Relaxed crystal structures

BaCu3 (P-3), relaxed in r2SCAN:
{"group": "P-3", "cell": {"a": 4.323, "c": 11.665}, "sites": [["Cu", "6g", 0.3347, 0.0058, 0.0902], ["Ba", "2d", "1/3", "2/3", 0.3241]]}

BaCu3 (R-3m), relaxed in r2SCAN:
{"group": "R-3m", "cell": {"a": 4.234, "c": 16.499}, "sites": [["Ba", "3a", 0, 0, 0], ["Cu", "3b", 0, 0, 0.5], ["Cu", "6c", 0, 0, 0.1867]]}

Cu3Te (Pmmn), relaxed in r2SCAN:
{"group": "Pmmn", "origin": 1, "cell": {"a": 5.111, "b": 4.134, "c": 6.492}, "sites": [["Te", "2a", 0, 0, 0.6968], ["Cu", "2b", 0, 0.5, 0.2144], ["Cu", "4f", 0.2442, 0, 0.1199]]}

Cu3Sb (Pmmn), relaxed in PBEsol:
{"group": "Pmmn", "origin": 1, "cell": {"a": 5.381, "b": 4.211, "c": 5.052}, "sites": [["Sb", "2a", 0, 0, 0.6518], ["Cu", "2b", 0, 0.5, 0.2801], ["Cu", "4f", 0.2463, 0, 0.1455]]}

BaCu3 (R3m), relaxed in r2SCAN:
{"group": "R3m", "cell": {"a": 5.221, "c": 35.03}, "sites": [["Ba", "3a", 0, 0, 0], ["Ba", "3a", 0, 0, 0.123], ["Ba", "3a", 0, 0, 0.8818], ["Cu", "3a", 0, 0, 0.3333], ["Cu", "3a", 0, 0, 0.6661], ["Cu", "3a", 0, 0, 0.779], ["Cu", "9b", 0.4977, 0.5023, 0.0577], ["Cu", "9b", 0.4989, 0.5011, 0.9421]]}

BaCu3 (Pmmn), relaxed in r2SCAN:
{"group": "Pmmn", "origin": 1, "cell": {"a": 6.858, "b": 4.211, "c": 5.896}, "sites": [["Ba", "2a", 0, 0, 0.6167], ["Cu", "2b", 0, 0.5, 0.1096], ["Cu", "4f", 0.1845, 0, 0.0906]]}

Cu3Sb (P-3), relaxed in r2SCAN:
{"group": "P-3", "cell": {"a": 4.364, "c": 11.968}, "sites": [["Cu", "1a", 0, 0, 0], ["Cu", "2d", "1/3", "2/3", -0.0014], ["Cu", "6g", 0.3335, 0.0035, 0.1727], ["Sb", "2d", "1/3", "2/3", 0.3547], ["Sb", "1b", 0, 0, 0.5]]}

Cu3Sb (P4/nmm), relaxed in r2SCAN:
{"group": "P4/nmm", "origin": 1, "cell": {"a": 3.506, "c": 10.844}, "sites": [["Cu", "2c", 0, 0.5, 0.0035], ["Cu", "4f", 0, 0, 0.1707], ["Sb", "2c", 0, 0.5, 0.3562]]}

Cu3Sn (P4/nmm), relaxed in r2SCAN:
{"group": "P4/nmm", "origin": 1, "cell": {"a": 3.505, "c": 10.126}, "sites": [["Cu", "2c", 0, 0.5, -0.0002], ["Cu", "4f", 0, 0, 0.1823], ["Sn", "2c", 0, 0.5, 0.3899]]}

Cu3Pb (P4/nmm), relaxed in r2SCAN:
{"group": "P4/nmm", "origin": 1, "cell": {"a": 3.517, "c": 10.775}, "sites": [["Cu", "2c", 0, 0.5, 0.0011], ["Cu", "4f", 0, 0, 0.1692], ["Pb", "2c", 0, 0.5, 0.3782]]}

Cu3As (Cmcm), relaxed in r2SCAN:
{"group": "Cmcm", "cell": {"a": 3.623, "b": 17.651, "c": 3.581}, "sites": [["As", "4c", 0, 0.0525, 0.25], ["Cu", "4c", 0, 0.2506, 0.25], ["Cu", "4c", 0, 0.6436, 0.25], ["Cu", "4c", 0, 0.8477, 0.25]]}

Cu3Sb (Cmcm), relaxed in r2SCAN:
{"group": "Cmcm", "cell": {"a": 3.49, "b": 23.111, "c": 3.464}, "sites": [["Sb", "4c", 0, 0.0807, 0.25], ["Cu", "4c", 0, 0.2482, 0.25], ["Cu", "4c", 0, 0.6689, 0.25], ["Cu", "4c", 0, 0.8311, 0.25]]}

Cu3Sb (I-43d), relaxed in r2SCAN:
{"group": "I-43d", "cell": {"a": 9.981}, "sites": [["Cu", "48e", 0.0273, 0.1126, 0.6883], ["Sb", "16c", 0.032, 0.032, 0.032]]}

Cu3Sb (P21/c), relaxed in r2SCAN:
{"group": "P2_1/c", "cell": {"a": 12.724, "b": 5.034, "c": 4.358, "beta": 104.34}, "sites": [["Cu", "4e", -0.0002, 0.1234, 0.7434], ["Cu", "4e", 0.1657, 0.13, 0.2001], ["Cu", "4e", 0.1707, 0.6291, 0.2091], ["Sb", "4e", 0.356, 0.9473, 0.1564]]}

Cu3Sb (P21/c), relaxed in PBEsol:
{"group": "P2_1/c", "cell": {"a": 12.24, "b": 4.974, "c": 4.354, "beta": 106.29}, "sites": [["Cu", "4e", 0.0006, 0.1225, 0.7472], ["Cu", "4e", 0.1751, 0.1315, 0.2173], ["Cu", "4e", 0.1772, 0.6307, 0.2157], ["Sb", "4e", 0.3706, 0.9599, 0.1634]]}

Cu3Sb (Cmcm), relaxed in r2SCAN:
{"group": "Cmcm", "cell": {"a": 3.952, "b": 15.244, "c": 3.959}, "sites": [["Cu", "4c", 0, 0.0498, 0.25], ["Cu", "4c", 0, 0.4483, 0.25], ["Cu", "4c", 0, 0.847, 0.25], ["Sb", "4c", 0, 0.6709, 0.25]]}
